Relaxed point defects in Cu2ZnSiTe2Se2 (C2)

Each is one defect in a periodic cell, named by the atoms that it adds and removes. Nearby atoms may have rearranged, and its site needn't be the most stable one. Unless it was free, the lattice is the bulk crystal's, which may come from another functional.

Co in place of one Zn atom (CoCu12Se12Si6Te12Zn5, charge +1, atomic moments summing to 3.5 μB), loosely relaxed in r2SCAN:
48
Lattice="-3.8809 8.6401 -5.1669 3.8809 8.6401 5.1669 5.02 0 -10.3143" pbc="T T T"
Se 1.722 10.081 -13.575
Cu 2.529 11.48 -11.79
Cu 2.507 5.739 -11.748
Te 0.646 7.299 -10.996
Te 3.044 4.382 -9.657
Te 3.011 10.154 -9.653
Cu 1.125 8.625 -8.867
Se 5.66 7.161 -8.344
Se -0.748 10.047 -8.338
Se 5.622 12.918 -8.345
Si 3.785 5.906 -7.755
Si 3.76 0.147 -7.75
Si 3.75 11.67 -7.743
Se 1.903 7.129 -7.146
Se 1.883 12.933 -7.127
Cu 0.014 5.734 -6.584
Cu 6.424 8.659 -6.602
Cu 0.014 11.502 -6.574
Te 4.531 4.398 -5.848
Te -1.86 7.286 -5.817
Te 4.492 10.15 -5.845
Zn 2.511 2.802 -5.158
Zn 2.511 8.521 -5.157
Zn 2.514 14.34 -5.157
Te 0.492 4.397 -4.467
Te 6.888 7.285 -4.499
Te 0.532 10.152 -4.472
Cu 5.014 5.734 -3.731
Cu -1.398 8.661 -3.713
Cu 5.011 11.502 -3.743
Se 3.125 7.13 -3.169
Se 3.144 12.933 -3.187
Si 1.266 0.148 -2.565
Si 1.242 5.906 -2.563
Si 1.277 11.67 -2.573
Se -0.633 7.161 -1.973
Se 5.774 10.048 -1.979
Se -0.595 12.918 -1.969
Cu 3.905 8.625 -1.446
Te 1.984 4.384 -0.659
Te 2.016 10.154 -0.664
Co 0.004 2.82 -0.001
Zn 0.002 8.547 -0.002
Zn 0.005 14.33 0
Te 4.382 7.298 0.682
Cu 2.522 5.738 1.434
Cu 2.496 11.478 1.474
Se 3.303 10.08 3.26

Co in place of one Zn atom (CoCu12Se12Si6Te12Zn5, charge +3, atomic moments summing to 3.5 μB), loosely relaxed in r2SCAN:
48
Lattice="-3.8809 8.6401 -5.1669 3.8809 8.6401 5.1669 5.02 0 -10.3143" pbc="T T T"
Se 1.741 10.097 -13.585
Cu 2.508 5.748 -11.753
Cu 2.53 11.49 -11.792
Te 0.65 7.304 -10.993
Te 3.06 4.38 -9.679
Te 3.009 10.154 -9.659
Cu 1.129 8.633 -8.855
Se 5.662 7.167 -8.329
Se -0.757 10.043 -8.336
Se 5.62 12.907 -8.332
Si 3.775 0.14 -7.762
Si 3.793 5.888 -7.747
Si 3.74 11.658 -7.736
Se 1.903 7.132 -7.144
Se 1.874 12.939 -7.13
Cu 0.007 5.755 -6.594
Cu 6.41 8.675 -6.596
Cu 0.011 11.51 -6.588
Te 4.535 4.391 -5.818
Te -1.881 7.275 -5.796
Te 4.482 10.162 -5.825
Zn 2.514 2.789 -5.157
Zn 2.511 8.515 -5.157
Zn 2.513 14.342 -5.157
Te 0.491 4.39 -4.498
Te 6.906 7.276 -4.519
Te 0.543 10.164 -4.49
Cu 5.02 5.754 -3.721
Cu -1.384 8.676 -3.72
Cu 5.017 11.512 -3.727
Se 3.124 7.132 -3.172
Se 3.152 12.94 -3.185
Si 1.252 0.14 -2.553
Si 1.234 5.888 -2.57
Si 1.288 11.657 -2.578
Se -0.635 7.167 -1.988
Se 5.784 10.044 -1.98
Se -0.593 12.906 -1.984
Cu 3.901 8.632 -1.459
Te 2.019 10.152 -0.655
Te 1.968 4.381 -0.637
Co 0.004 2.816 -0.002
Zn 0.002 8.535 -0.001
Zn 0.002 14.275 -0.001
Te 4.376 7.303 0.678
Cu 2.52 5.747 1.438
Cu 2.497 11.49 1.477
Se 3.285 10.096 3.269

Co in place of one Zn atom (CoCu12Se12Si6Te12Zn5, charge -1, atomic moments summing to 1.9 μB), loosely relaxed in r2SCAN:
48
Lattice="-3.8809 8.6401 -5.1669 3.8809 8.6401 5.1669 5.02 0 -10.3143" pbc="T T T"
Se 1.769 10.067 -13.486
Cu 2.535 5.729 -11.718
Cu 2.537 11.507 -11.724
Te 0.652 7.276 -10.991
Te 3.108 4.353 -9.676
Te 3.025 10.158 -9.629
Cu 1.122 8.625 -8.886
Se 5.642 7.163 -8.325
Se -0.758 10.048 -8.346
Se 5.626 12.927 -8.337
Si 3.763 5.883 -7.775
Si 3.8 0.172 -7.718
Si 3.763 11.672 -7.724
Se 1.9 7.148 -7.145
Se 1.885 12.923 -7.124
Cu 0.006 5.748 -6.597
Cu 6.424 8.641 -6.577
Cu -0.034 11.541 -6.577
Te -1.877 7.302 -5.859
Te 4.518 4.415 -5.829
Te 4.506 10.161 -5.821
Zn 2.511 2.805 -5.157
Zn 2.513 8.536 -5.159
Zn 2.513 14.336 -5.156
Te 0.506 4.416 -4.487
Te 6.902 7.302 -4.46
Te 0.521 10.162 -4.496
Cu 5.021 5.748 -3.719
Cu -1.394 8.638 -3.74
Cu 5.062 11.54 -3.74
Se 3.128 7.151 -3.172
Se 3.142 12.922 -3.192
Si 1.224 0.177 -2.596
Si 1.264 11.671 -2.591
Si 1.265 5.884 -2.543
Se -0.615 7.162 -1.992
Se 5.785 10.048 -1.97
Se -0.6 12.928 -1.98
Cu 3.906 8.625 -1.428
Te 2.001 10.157 -0.687
Te 1.918 4.353 -0.644
Co 0.009 2.684 0.009
Zn 0.002 8.528 -0.002
Zn 0.004 14.342 -0.001
Te 4.372 7.279 0.679
Cu 2.489 5.729 1.4
Cu 2.49 11.504 1.41
Se 3.26 10.077 3.18

Co in place of one Zn atom (CoCu12Se12Si6Te12Zn5, charge -3), relaxed in r2SCAN:
48
Lattice="-3.8809 8.6401 -5.1669 3.8809 8.6401 5.1669 5.02 0 -10.3143" pbc="T T T"
Se 1.776 10.157 -13.661
Cu 2.506 11.468 -11.798
Cu 2.556 5.723 -11.699
Te 0.649 7.24 -10.956
Te 3.187 4.259 -9.743
Te 3.027 10.167 -9.668
Cu 1.119 8.632 -8.881
Se -0.749 10.077 -8.354
Se 5.678 12.952 -8.362
Se 5.644 7.169 -8.329
Si 3.719 5.889 -7.832
Si 3.799 11.689 -7.758
Si 3.871 0.217 -7.725
Se 1.881 7.204 -7.103
Se 1.89 12.903 -7.146
Cu 0.006 5.754 -6.58
Cu 6.462 8.652 -6.596
Cu -0.046 11.546 -6.57
Te 4.516 4.422 -5.867
Te -1.885 7.316 -5.863
Te 4.53 10.177 -5.842
Zn 2.521 2.828 -5.165
Zn 2.532 8.593 -5.16
Zn 2.522 14.29 -5.162
Te 0.532 4.426 -4.458
Te 6.929 7.32 -4.46
Te 0.522 10.171 -4.484
Cu 5.097 11.551 -3.75
Cu 5.046 5.748 -3.745
Cu -1.414 8.646 -3.727
Se 3.174 7.199 -3.218
Se 3.16 12.904 -3.176
Si 1.181 0.218 -2.598
Si 1.252 11.686 -2.566
Si 1.332 5.888 -2.49
Se -0.595 7.166 -1.994
Se 5.799 10.074 -1.972
Se -0.629 12.948 -1.963
Cu 3.929 8.636 -1.442
Te 2.016 10.165 -0.651
Te 1.867 4.26 -0.577
Co 0.017 2.764 -0.005
Zn 0.007 8.528 -0.004
Zn 0.008 14.366 -0.005
Te 4.394 7.242 0.634
Cu 2.487 5.725 1.381
Cu 2.543 11.472 1.476
Se 3.276 10.159 3.337

Co in place of one Zn atom (CoCu12Se12Si6Te12Zn5, charge -2, atomic moments summing to 1.3 μB), loosely relaxed in r2SCAN:
48
Lattice="-3.8809 8.6401 -5.1669 3.8809 8.6401 5.1669 5.02 0 -10.3143" pbc="T T T"
Se 1.796 10.102 -13.545
Cu 2.516 11.5 -11.753
Cu 2.546 5.712 -11.711
Te 0.633 7.202 -10.949
Te 3.143 4.321 -9.689
Te 3.015 10.137 -9.666
Cu 1.113 8.603 -8.894
Se -0.732 10.063 -8.353
Se 5.647 12.928 -8.351
Se 5.633 7.152 -8.333
Si 3.741 5.885 -7.785
Si 3.777 11.659 -7.753
Si 3.825 0.191 -7.705
Se 1.888 7.157 -7.125
Se 1.892 12.901 -7.144
Cu -0.01 5.739 -6.595
Cu 6.427 8.625 -6.594
Cu -0.038 11.553 -6.581
Te -1.891 7.298 -5.858
Te 4.5 4.414 -5.841
Te 4.529 10.163 -5.825
Zn 2.509 2.796 -5.162
Zn 2.516 8.564 -5.173
Zn 2.508 14.284 -5.16
Te 0.524 4.42 -4.481
Te 6.921 7.299 -4.474
Te 0.507 10.165 -4.505
Cu 5.038 5.742 -3.735
Cu -1.399 8.63 -3.74
Cu 5.066 11.551 -3.744
Se 3.15 7.173 -3.216
Se 3.132 12.899 -3.185
Si 1.212 0.197 -2.612
Si 1.294 5.907 -2.553
Si 1.255 11.653 -2.572
Se -0.611 7.153 -2.001
Se 5.76 10.06 -1.973
Se -0.611 12.926 -1.979
Cu 3.914 8.604 -1.433
Te 1.896 4.342 -0.653
Te 2.01 10.131 -0.661
Co 0.036 2.73 -0.007
Zn -0.001 8.517 -0.006
Zn 0.001 14.341 -0.004
Te 4.381 7.228 0.648
Cu 2.479 5.714 1.389
Cu 2.513 11.495 1.421
Se 3.238 10.097 3.213

Co in place of one Zn atom (CoCu12Se12Si6Te12Zn5, atomic moments summing to 2.7 μB), loosely relaxed in r2SCAN:
48
Lattice="-3.8809 8.6401 -5.1669 3.8809 8.6401 5.1669 5.02 0 -10.3143" pbc="T T T"
Se 1.744 10.076 -13.555
Cu 2.523 11.488 -11.77
Cu 2.52 5.735 -11.743
Te 0.649 7.296 -11.012
Te 3.045 4.387 -9.653
Te 3.011 10.166 -9.645
Cu 1.128 8.622 -8.893
Se 5.651 7.167 -8.343
Se -0.751 10.041 -8.342
Se 5.625 12.914 -8.339
Si 3.773 0.159 -7.754
Si 3.781 5.908 -7.74
Si 3.753 11.671 -7.735
Se 1.896 7.144 -7.155
Se 1.884 12.927 -7.121
Cu 0.014 5.736 -6.592
Cu 6.422 8.638 -6.587
Cu 0.007 11.5 -6.572
Te 4.525 4.4 -5.834
Te -1.864 7.281 -5.836
Te 4.497 10.147 -5.841
Zn 2.511 2.798 -5.157
Zn 2.511 8.52 -5.158
Zn 2.513 14.345 -5.157
Te 0.499 4.402 -4.481
Te 6.892 7.28 -4.48
Te 0.529 10.148 -4.473
Cu 5.015 5.735 -3.723
Cu -1.398 8.639 -3.729
Cu 5.02 11.501 -3.742
Se 3.132 7.143 -3.162
Se 3.142 12.927 -3.193
Si 1.254 0.159 -2.562
Si 1.247 5.908 -2.576
Si 1.274 11.671 -2.58
Se -0.624 7.167 -1.976
Se 5.778 10.041 -1.973
Se -0.597 12.914 -1.975
Cu 3.9 8.623 -1.423
Te 1.981 4.388 -0.664
Te 2.016 10.164 -0.67
Co 0.003 2.803 -0.002
Zn 0.001 8.559 -0.002
Zn 0.005 14.329 0
Te 4.378 7.297 0.694
Cu 2.51 5.735 1.428
Cu 2.504 11.488 1.454
Se 3.281 10.075 3.239

Co in place of one Zn atom (CoCu12Se12Si6Te12Zn5, charge +2, atomic moments summing to 2.7 μB), loosely relaxed in r2SCAN:
48
Lattice="-3.8809 8.6401 -5.1669 3.8809 8.6401 5.1669 5.02 0 -10.3143" pbc="T T T"
Se 1.733 10.087 -13.581
Cu 2.536 11.488 -11.795
Cu 2.501 5.752 -11.744
Te 0.641 7.306 -10.987
Te 3.06 4.378 -9.679
Te 3.007 10.158 -9.659
Cu 1.123 8.637 -8.86
Se 5.667 7.17 -8.345
Se -0.756 10.05 -8.331
Se 5.61 12.913 -8.325
Si 3.764 0.135 -7.762
Si 3.796 5.897 -7.755
Si 3.734 11.66 -7.737
Se 1.907 7.127 -7.152
Se 1.865 12.941 -7.122
Cu 0.013 5.743 -6.587
Cu 6.416 8.67 -6.602
Cu 0.004 11.507 -6.569
Te 4.539 4.398 -5.841
Te -1.869 7.272 -5.8
Te 4.484 10.151 -5.834
Zn 2.511 2.801 -5.157
Zn 2.516 8.508 -5.157
Zn 2.514 14.334 -5.157
Te 0.485 4.398 -4.475
Te 6.896 7.271 -4.517
Te 0.546 10.152 -4.482
Cu 5.014 5.742 -3.728
Cu -1.387 8.672 -3.715
Cu 5.023 11.507 -3.746
Se 3.121 7.127 -3.162
Se 3.162 12.941 -3.192
Si 1.262 0.136 -2.554
Si 1.23 5.898 -2.562
Si 1.293 11.66 -2.578
Se -0.641 7.17 -1.973
Se 5.783 10.05 -1.984
Se -0.584 12.912 -1.99
Cu 3.906 8.637 -1.453
Te 2.018 10.157 -0.657
Te 1.965 4.378 -0.637
Co 0.003 2.807 0
Zn 0.002 8.551 -0.002
Zn 0.004 14.286 -0.001
Te 4.385 7.305 0.672
Cu 2.526 5.75 1.429
Cu 2.49 11.488 1.48
Se 3.293 10.087 3.265
